Relaxed structures from a DFT study of SiMe3Cl adsorbed on fluorinated bixbyite In2O3(111), with 3.4 bridging F per nm²

They can include metastable forms and reference structures, such as a clean host or a free molecule. Learned potentials proposed many of the starting structures, and made any amorphous part.

A slab (C3ClF12H9In48O66Si), relaxed in r2SCAN+rVV10 with the first 43 atoms held:
140
Lattice="14.3236 0 0 -7.1618 12.4046 0 0 0 30" pbc="T T F"
F 4.151 0.143 5.001
F 12.12 3.526 5
F 5.206 8.733 5
F -0.077 6.39 5.285
F 1.662 9.144 5.285
F -1.592 9.274 5.285
O 3.451 6.006 5.653
O -3.689 6.41 5.653
O 0.231 12.391 5.653
O 8.844 3.03 5.839
O 5.36 3.228 5.839
O 7.274 6.145 5.839
O 10.521 0.148 5.889
O 2.026 3.216 5.889
O 8.93 9.039 5.889
In -1.907 5.341 6.19
In 3.485 8.084 6.189
In -1.586 11.382 6.19
In 3.672 1.929 6.34
In 7.034 1.99 6.258
In 10.812 2.217 6.339
In 9.079 5.097 6.258
In 5.365 5.315 6.258
In 6.994 8.256 6.339
In -0.003 8.269 6.433
In 1.715 5.209 6.535
In -3.512 8.311 6.535
In 1.789 11.287 6.535
In 0.351 2.24 6.654
In -5.401 10.977 6.654
In 5.042 11.591 6.654
O 1.878 0.639 6.799
O 12.827 1.309 6.797
O 6.772 10.455 6.797
O -0.246 4.362 7.107
O 3.502 10.012 7.106
O -3.265 10.432 7.107
O 5.278 0.785 7.202
O 11.001 4.179 7.202
O 5.2 7.438 7.201
O -1.668 7.31 7.318
O 1.661 7.307 7.317
O -0.001 10.191 7.318
O 7.313 2.241 8.329
O 5.452 4.941 8.325
O 8.712 5.205 8.325
O 10.553 1.844 8.536
O 3.481 2.338 8.535
O 7.445 8.219 8.536
O 1.933 4.872 8.708
O -3.913 8.29 8.708
O 1.971 11.646 8.707
O 0.294 2.027 8.837
O -5.562 11.137 8.835
O 5.26 11.65 8.834
In 12.541 1.353 9.149
In 2.059 0.869 9.152
In 5.421 1.283 9.209
In 10.489 4.046 9.204
In 5.567 7.064 9.205
In 6.879 10.184 9.152
In -0.002 4.149 9.323
In -3.579 10.332 9.312
In 3.573 10.336 9.312
In 7.158 4.13 9.366
In 8.757 1.202 9.467
In 3.824 4.215 9.459
In 1.78 6.917 9.476
In 8.896 6.98 9.459
In -2.064 7.393 9.474
In 0.273 10.487 9.47
O -0.305 6.245 9.806
O 1.896 9.029 9.784
O -1.604 9.543 9.787
O -1.928 3.395 9.924
O 5.181 9.04 9.931
O -3.261 12.373 9.932
O 6.879 0.045 10.132
O 10.821 5.927 10.113
O 3.773 6.414 10.116
O 5.6 3.038 10.38
O 8.884 3.325 10.382
O 6.996 6.029 10.379
O 1.662 0.965 11.297
O 12.65 0.963 11.297
O 7.158 10.481 11.299
O 9.125 0.846 11.469
O 0.247 3.941 11.543
O 3.33 4.069 11.46
O 9.015 7.481 11.465
O -3.893 10.219 11.517
O 3.626 10.659 11.521
O 1.519 6.953 11.764
O -1.914 7.625 11.773
O 0.378 10.199 11.832
In -0.351 6.063 12.027
In 2.109 9.07 11.971
In -1.765 9.68 11.975
In -1.719 3.064 12.079
In 5.358 9.396 12.097
In -3.66 12.347 12.096
In 14.319 0.002 12.164
In 7.333 0.002 12.324
In 3.507 6.045 12.307
In 10.634 6.343 12.298
In 10.84 0.182 12.445
In 1.895 2.92 12.438
In 8.735 9.302 12.438
In 8.956 2.953 12.46
In 5.237 3.16 12.457
In 7.276 6.282 12.457
O -2.049 5.048 12.739
O 3.793 8.123 12.755
O -1.776 11.616 12.753
O 7.051 2.109 12.882
O 8.956 5.051 12.886
O 5.464 5.231 12.876
O 3.666 1.836 13.012
O 10.891 2.258 13.02
O 6.916 8.306 13.012
F 0.066 1.871 13.341
F -5.569 11.409 13.332
F 5.496 11.523 13.334
F -4.148 8.156 13.648
F 2.213 4.738 13.657
F 1.954 11.927 13.652
Cl -0.151 7.293 14.538
H -0.572 3.902 14.902
H 11.203 5.307 15.057
H -3.231 7.002 15.577
C -0.213 4.369 15.822
H 0.874 4.441 15.766
C -2.836 6.018 15.836
Si -0.999 6.026 16.059
H -0.482 3.708 16.651
H 11.011 5.7 16.769
C -0.466 6.87 17.622
H 0.621 6.937 17.686
H -0.876 7.879 17.687
H -0.822 6.305 18.487

A slab (C3ClF12H9In48O66Si), relaxed in r2SCAN+rVV10 with the first 43 atoms held:
140
Lattice="14.3236 0 0 -7.1618 12.4046 0 0 0 30" pbc="T T F"
F 4.151 0.143 5.001
F 12.12 3.526 5
F 5.206 8.733 5
F -0.077 6.39 5.285
F 1.662 9.144 5.285
F -1.592 9.274 5.285
O 3.451 6.006 5.653
O -3.689 6.41 5.653
O 0.231 12.391 5.653
O 8.844 3.03 5.839
O 5.36 3.228 5.839
O 7.274 6.145 5.839
O 10.521 0.148 5.889
O 2.026 3.216 5.889
O 8.93 9.039 5.889
In -1.907 5.341 6.19
In 3.485 8.084 6.189
In -1.586 11.382 6.19
In 3.672 1.929 6.34
In 7.034 1.99 6.258
In 10.812 2.217 6.339
In 9.079 5.097 6.258
In 5.365 5.315 6.258
In 6.994 8.256 6.339
In -0.003 8.269 6.433
In 1.715 5.209 6.535
In -3.512 8.311 6.535
In 1.789 11.287 6.535
In 0.351 2.24 6.654
In -5.401 10.977 6.654
In 5.042 11.591 6.654
O 1.878 0.639 6.799
O 12.827 1.309 6.797
O 6.772 10.455 6.797
O -0.246 4.362 7.107
O 3.502 10.012 7.106
O -3.265 10.432 7.107
O 5.278 0.785 7.202
O 11.001 4.179 7.202
O 5.2 7.438 7.201
O -1.668 7.31 7.318
O 1.661 7.307 7.317
O -0.001 10.191 7.318
O 7.313 2.24 8.329
O 5.453 4.94 8.324
O 8.712 5.205 8.325
O 10.554 1.844 8.537
O 3.481 2.337 8.535
O 7.445 8.219 8.536
O 1.932 4.87 8.708
O -3.913 8.291 8.707
O 1.971 11.645 8.707
O 0.294 2.027 8.838
O -5.562 11.137 8.835
O 5.26 11.65 8.836
In 2.059 0.867 9.15
In 5.422 1.282 9.209
In 12.541 1.353 9.153
In 10.491 4.047 9.205
In 5.57 7.064 9.204
In 6.879 10.184 9.154
In -0.004 4.149 9.323
In -3.58 10.331 9.312
In 3.572 10.335 9.314
In 7.159 4.129 9.365
In 8.759 1.202 9.466
In 3.825 4.215 9.457
In 1.78 6.916 9.473
In 8.897 6.979 9.459
In -2.065 7.394 9.474
In 0.274 10.487 9.471
O -0.307 6.244 9.802
O 1.896 9.028 9.785
O -1.605 9.544 9.786
O -1.929 3.395 9.931
O 5.181 9.039 9.933
O -3.261 12.372 9.931
O 6.88 0.045 10.132
O 10.82 5.929 10.114
O 3.777 6.413 10.11
O 5.598 3.038 10.379
O 8.884 3.324 10.381
O 6.994 6.027 10.379
O 1.662 0.961 11.295
O 12.652 0.964 11.303
O 7.159 10.48 11.301
O 9.126 0.846 11.469
O 0.246 3.94 11.544
O 3.329 4.071 11.461
O 9.011 7.482 11.462
O -3.892 10.217 11.52
O 3.624 10.657 11.525
O 1.524 6.943 11.748
O -1.907 7.629 11.774
O 0.379 10.2 11.83
In -0.352 6.066 12.021
In 2.105 9.065 11.975
In -1.764 9.684 11.974
In -1.717 3.069 12.092
In 5.357 9.396 12.098
In -3.659 12.345 12.096
In 14.32 0 12.166
In 7.335 0.003 12.323
In 3.511 6.046 12.296
In 10.632 6.346 12.303
In 10.841 0.182 12.446
In 1.896 2.912 12.426
In 8.736 9.299 12.442
In 8.957 2.954 12.46
In 5.239 3.159 12.456
In 7.275 6.282 12.456
O -2.05 5.059 12.736
O 3.79 8.121 12.759
O -1.774 11.619 12.753
O 7.052 2.11 12.881
O 8.952 5.051 12.881
O 5.461 5.231 12.879
O 3.666 1.837 13.009
O 10.891 2.258 13.02
O 6.914 8.305 13.014
F 0.078 1.869 13.345
F -5.568 11.408 13.334
F 5.496 11.52 13.337
F -4.151 8.135 13.646
F 2.197 4.736 13.662
F 1.954 11.928 13.653
Cl -0.079 7.46 14.486
H 0.164 4.07 14.916
H -1.526 4.549 15.179
C -0.536 4.496 15.637
H 2.445 5.752 15.878
Si 0.055 6.157 16.192
H -0.584 3.818 16.494
C 1.839 6.183 16.677
H 2.189 7.195 16.882
H -2.095 7.007 17.047
C -1.074 6.954 17.428
H 1.989 5.583 17.579
H -0.747 7.965 17.674
H -1.087 6.369 18.352

A slab (C3ClF12H9In48O66Si), relaxed in r2SCAN+rVV10 with the first 43 atoms held:
140
Lattice="14.3236 0 0 -7.1618 12.4046 0 0 0 30" pbc="T T F"
F 4.151 0.143 5.001
F 12.12 3.526 5
F 5.206 8.733 5
F -0.077 6.39 5.285
F 1.662 9.144 5.285
F -1.592 9.274 5.285
O 3.451 6.006 5.653
O -3.689 6.41 5.653
O 0.231 12.391 5.653
O 8.844 3.03 5.839
O 5.36 3.228 5.839
O 7.274 6.145 5.839
O 10.521 0.148 5.889
O 2.026 3.216 5.889
O 8.93 9.039 5.889
In -1.907 5.341 6.19
In 3.485 8.084 6.189
In -1.586 11.382 6.19
In 3.672 1.929 6.34
In 7.034 1.99 6.258
In 10.812 2.217 6.339
In 9.079 5.097 6.258
In 5.365 5.315 6.258
In 6.994 8.256 6.339
In -0.003 8.269 6.433
In 1.715 5.209 6.535
In -3.512 8.311 6.535
In 1.789 11.287 6.535
In 0.351 2.24 6.654
In -5.401 10.977 6.654
In 5.042 11.591 6.654
O 1.878 0.639 6.799
O 12.827 1.309 6.797
O 6.772 10.455 6.797
O -0.246 4.362 7.107
O 3.502 10.012 7.106
O -3.265 10.432 7.107
O 5.278 0.785 7.202
O 11.001 4.179 7.202
O 5.2 7.438 7.201
O -1.668 7.31 7.318
O 1.661 7.307 7.317
O -0.001 10.191 7.318
O 7.313 2.246 8.327
O 5.451 4.942 8.325
O 8.714 5.208 8.325
O 10.555 1.844 8.537
O 3.479 2.337 8.535
O 7.445 8.219 8.536
O 1.933 4.87 8.707
O -3.913 8.291 8.708
O 1.972 11.645 8.708
O 0.294 2.024 8.837
O -5.56 11.136 8.836
O 5.259 11.649 8.836
In 2.059 0.866 9.154
In 5.419 1.288 9.207
In 12.54 1.353 9.155
In 10.493 4.048 9.206
In 5.568 7.064 9.204
In 6.88 10.185 9.153
In -0.002 4.145 9.32
In -3.576 10.332 9.317
In 3.571 10.335 9.315
In 7.159 4.133 9.364
In 8.757 1.205 9.463
In 3.824 4.213 9.458
In 1.781 6.916 9.47
In 8.898 6.98 9.461
In -2.066 7.397 9.474
In 0.273 10.492 9.472
O -0.302 6.246 9.795
O 1.899 9.021 9.786
O -1.603 9.546 9.79
O -1.927 3.396 9.934
O 5.18 9.039 9.932
O -3.261 12.374 9.934
O 6.879 0.058 10.124
O 10.823 5.927 10.119
O 3.771 6.414 10.114
O 5.598 3.042 10.379
O 8.884 3.325 10.38
O 6.993 6.029 10.379
O 1.664 0.963 11.3
O 12.654 0.962 11.302
O 7.16 10.48 11.299
O 9.128 0.846 11.467
O 0.253 3.939 11.534
O 3.329 4.068 11.462
O 9.013 7.481 11.464
O -3.885 10.218 11.527
O 3.622 10.655 11.53
O 1.513 6.946 11.775
O -1.91 7.626 11.76
O 0.389 10.23 11.795
In -0.352 6.063 12.001
In 2.093 9.067 11.975
In -1.749 9.681 11.989
In -1.708 3.072 12.099
In 5.358 9.397 12.094
In -3.656 12.346 12.099
In 14.322 0 12.167
In 7.33 0.015 12.311
In 3.512 6.041 12.295
In 10.639 6.346 12.311
In 10.845 0.186 12.439
In 1.895 2.918 12.439
In 8.74 9.299 12.442
In 8.961 2.958 12.458
In 5.239 3.161 12.456
In 7.279 6.284 12.455
O -2.026 5.066 12.752
O 3.789 8.117 12.75
O -1.769 11.622 12.757
O 7.054 2.116 12.879
O 8.958 5.053 12.878
O 5.464 5.233 12.878
O 3.667 1.838 13.013
O 10.894 2.261 13.011
O 6.913 8.307 13.014
F 0.067 1.879 13.338
F -5.571 11.407 13.336
F 5.495 11.52 13.337
F -4.146 8.136 13.643
F 2.2 4.755 13.656
F 1.95 11.945 13.664
Cl -0.31 8.04 14.372
H 3.035 8.699 14.89
H 2.093 10.181 15.19
C 2.398 9.219 15.612
H 1.837 5.929 15.677
Si 0.945 8.19 16.108
C 1.37 6.439 16.523
H 3.011 9.429 16.495
H 0.48 5.874 16.806
H -0.423 10.02 17.033
H 2.068 6.414 17.365
C -0.131 9.022 17.366
H -1.038 8.446 17.558
H 0.411 9.127 18.309

A slab (C3ClF12H9In48O66Si), relaxed in r2SCAN+rVV10 with the first 43 atoms held:
140
Lattice="14.3236 0 0 -7.1618 12.4046 0 0 0 30" pbc="T T F"
F 4.151 0.143 5.001
F 12.12 3.526 5
F 5.206 8.733 5
F -0.077 6.39 5.285
F 1.662 9.144 5.285
F -1.592 9.274 5.285
O 3.451 6.006 5.653
O -3.689 6.41 5.653
O 0.231 12.391 5.653
O 8.844 3.03 5.839
O 5.36 3.228 5.839
O 7.274 6.145 5.839
O 10.521 0.148 5.889
O 2.026 3.216 5.889
O 8.93 9.039 5.889
In -1.907 5.341 6.19
In 3.485 8.084 6.189
In -1.586 11.382 6.19
In 3.672 1.929 6.34
In 7.034 1.99 6.258
In 10.812 2.217 6.339
In 9.079 5.097 6.258
In 5.365 5.315 6.258
In 6.994 8.256 6.339
In -0.003 8.269 6.433
In 1.715 5.209 6.535
In -3.512 8.311 6.535
In 1.789 11.287 6.535
In 0.351 2.24 6.654
In -5.401 10.977 6.654
In 5.042 11.591 6.654
O 1.878 0.639 6.799
O 12.827 1.309 6.797
O 6.772 10.455 6.797
O -0.246 4.362 7.107
O 3.502 10.012 7.106
O -3.265 10.432 7.107
O 5.278 0.785 7.202
O 11.001 4.179 7.202
O 5.2 7.438 7.201
O -1.668 7.31 7.318
O 1.661 7.307 7.317
O -0.001 10.191 7.318
O 7.313 2.241 8.329
O 5.452 4.941 8.325
O 8.712 5.205 8.325
O 10.553 1.844 8.536
O 3.481 2.338 8.535
O 7.445 8.219 8.536
O 1.932 4.872 8.708
O -3.913 8.29 8.708
O 1.971 11.646 8.707
O 0.294 2.027 8.837
O -5.562 11.137 8.835
O 5.261 11.65 8.835
In 12.541 1.353 9.149
In 2.059 0.869 9.152
In 5.421 1.284 9.209
In 10.489 4.046 9.204
In 5.568 7.064 9.205
In 6.879 10.185 9.152
In -0.002 4.15 9.324
In -3.579 10.332 9.312
In 3.573 10.337 9.312
In 7.158 4.131 9.366
In 8.757 1.202 9.467
In 3.824 4.215 9.459
In 1.78 6.917 9.476
In 8.897 6.98 9.459
In -2.064 7.393 9.474
In 0.273 10.488 9.47
O -0.305 6.246 9.805
O 1.896 9.029 9.784
O -1.604 9.543 9.787
O -1.928 3.396 9.925
O 5.181 9.04 9.931
O -3.262 12.374 9.932
O 6.879 0.045 10.132
O 10.821 5.927 10.114
O 3.774 6.414 10.115
O 5.6 3.038 10.38
O 8.884 3.326 10.383
O 6.996 6.029 10.378
O 1.662 0.965 11.297
O 12.65 0.964 11.298
O 7.158 10.482 11.299
O 9.125 0.847 11.469
O 0.247 3.942 11.543
O 3.33 4.069 11.46
O 9.015 7.481 11.465
O -3.893 10.219 11.517
O 3.626 10.66 11.521
O 1.519 6.953 11.762
O -1.914 7.625 11.772
O 0.379 10.199 11.831
In -0.351 6.064 12.027
In 2.109 9.07 11.971
In -1.765 9.681 11.976
In -1.718 3.065 12.08
In 5.358 9.397 12.097
In -3.66 12.348 12.097
In 14.319 0.003 12.164
In 7.333 0.003 12.324
In 3.508 6.045 12.306
In 10.634 6.344 12.298
In 10.841 0.183 12.445
In 1.895 2.92 12.438
In 8.735 9.303 12.437
In 8.956 2.953 12.46
In 5.237 3.16 12.456
In 7.276 6.282 12.457
O -2.047 5.05 12.743
O 3.793 8.123 12.755
O -1.776 11.617 12.753
O 7.051 2.11 12.882
O 8.957 5.052 12.886
O 5.464 5.231 12.876
O 3.666 1.837 13.012
O 10.891 2.259 13.02
O 6.916 8.306 13.011
F 0.066 1.873 13.342
F -5.569 11.41 13.333
F 5.496 11.524 13.335
F -4.148 8.159 13.647
F 2.213 4.74 13.657
F 1.954 11.927 13.652
Cl -0.142 7.32 14.529
H -0.585 3.937 14.907
H 11.211 5.365 15.077
H -3.209 7.058 15.606
C -0.211 4.401 15.821
H 0.876 4.463 15.752
C -2.818 6.07 15.858
Si -0.98 6.065 16.064
H -0.476 3.744 16.654
H -3.289 5.749 16.791
C -0.422 6.909 17.619
H 0.666 6.969 17.668
H -0.825 7.921 17.687
H -0.771 6.348 18.49

A slab (C3ClF12H9In48O66Si), relaxed in r2SCAN+rVV10 with the first 43 atoms held:
140
Lattice="14.3236 0 0 -7.1618 12.4046 0 0 0 30" pbc="T T F"
F 4.151 0.143 5.001
F 12.12 3.526 5
F 5.206 8.733 5
F -0.077 6.39 5.285
F 1.662 9.144 5.285
F -1.592 9.274 5.285
O 3.451 6.006 5.653
O -3.689 6.41 5.653
O 0.231 12.391 5.653
O 8.844 3.03 5.839
O 5.36 3.228 5.839
O 7.274 6.145 5.839
O 10.521 0.148 5.889
O 2.026 3.216 5.889
O 8.93 9.039 5.889
In -1.907 5.341 6.19
In 3.485 8.084 6.189
In -1.586 11.382 6.19
In 3.672 1.929 6.34
In 7.034 1.99 6.258
In 10.812 2.217 6.339
In 9.079 5.097 6.258
In 5.365 5.315 6.258
In 6.994 8.256 6.339
In -0.003 8.269 6.433
In 1.715 5.209 6.535
In -3.512 8.311 6.535
In 1.789 11.287 6.535
In 0.351 2.24 6.654
In -5.401 10.977 6.654
In 5.042 11.591 6.654
O 1.878 0.639 6.799
O 12.827 1.309 6.797
O 6.772 10.455 6.797
O -0.246 4.362 7.107
O 3.502 10.012 7.106
O -3.265 10.432 7.107
O 5.278 0.785 7.202
O 11.001 4.179 7.202
O 5.2 7.438 7.201
O -1.668 7.31 7.318
O 1.661 7.307 7.317
O -0.001 10.191 7.318
O 7.311 2.257 8.324
O 5.453 4.956 8.333
O 8.717 5.221 8.33
O 10.55 1.841 8.534
O 3.48 2.344 8.535
O 7.448 8.219 8.546
O 1.94 4.872 8.705
O -3.914 8.287 8.713
O 1.966 11.643 8.707
O 0.294 2.02 8.833
O -5.559 11.135 8.835
O 5.257 11.65 8.833
In 12.538 1.352 9.148
In 6.877 10.188 9.145
In 2.061 0.865 9.152
In 5.416 1.298 9.205
In 10.488 4.038 9.201
In 5.57 7.068 9.208
In 0.002 4.137 9.311
In -3.571 10.331 9.324
In 3.566 10.334 9.308
In 7.164 4.143 9.365
In 8.749 1.203 9.46
In 3.827 4.219 9.463
In 1.784 6.919 9.467
In 8.902 6.989 9.493
In -2.065 7.399 9.474
In 0.263 10.493 9.475
O -0.291 6.242 9.78
O 1.899 9.014 9.783
O -1.608 9.54 9.804
O -1.927 3.394 9.932
O 5.177 9.043 9.925
O -3.261 12.379 9.93
O 6.875 0.069 10.113
O 10.823 5.913 10.116
O 3.766 6.424 10.128
O 5.6 3.055 10.379
O 8.881 3.32 10.376
O 7.013 6.048 10.388
O 1.662 0.97 11.295
O 12.647 0.956 11.291
O 7.151 10.49 11.292
O 9.12 0.843 11.467
O 0.261 3.933 11.516
O 3.332 4.08 11.466
O 9.067 7.491 11.524
O -3.894 10.219 11.522
O 3.618 10.661 11.517
O -1.91 7.588 11.739
O 1.484 6.967 11.833
O 0.389 10.247 11.756
In -0.36 6.04 11.968
In 2.085 9.086 11.971
In -1.746 9.649 12.03
In -1.698 3.045 12.096
In 5.337 9.4 12.087
In -3.651 12.342 12.095
In -0.008 0.012 12.159
In 7.317 0.008 12.303
In 3.505 6.05 12.313
In 10.657 6.265 12.29
In 10.836 0.179 12.442
In 1.901 2.918 12.432
In 8.699 9.344 12.429
In 8.952 2.933 12.453
In 5.239 3.166 12.458
In 7.283 6.283 12.47
O -2.005 5.03 12.766
O 3.77 8.129 12.756
O -1.773 11.611 12.754
O 7.044 2.106 12.878
O 8.95 5.025 12.865
O 5.465 5.238 12.879
O 3.67 1.838 13.004
O 10.891 2.251 13.009
O 6.892 8.307 12.979
F 0.045 1.894 13.327
F -5.589 11.444 13.331
F 5.49 11.52 13.327
F 2.201 4.743 13.657
F 1.949 11.913 13.652
F -0.568 8.764 13.951
Cl -4.019 8.232 14.175
H 0.632 6.034 14.822
H 2.378 8.446 14.858
H -1.118 6.141 15.152
H 1.729 10.054 15.251
C -0.129 6.489 15.466
Si -0.032 8.338 15.46
C 1.699 8.993 15.522
H 0.048 6.093 16.469
H -2.199 8.8 16.526
H 2.112 8.901 16.529
H -1.182 10.245 16.493
C -1.177 9.164 16.649
H -0.869 8.976 17.68
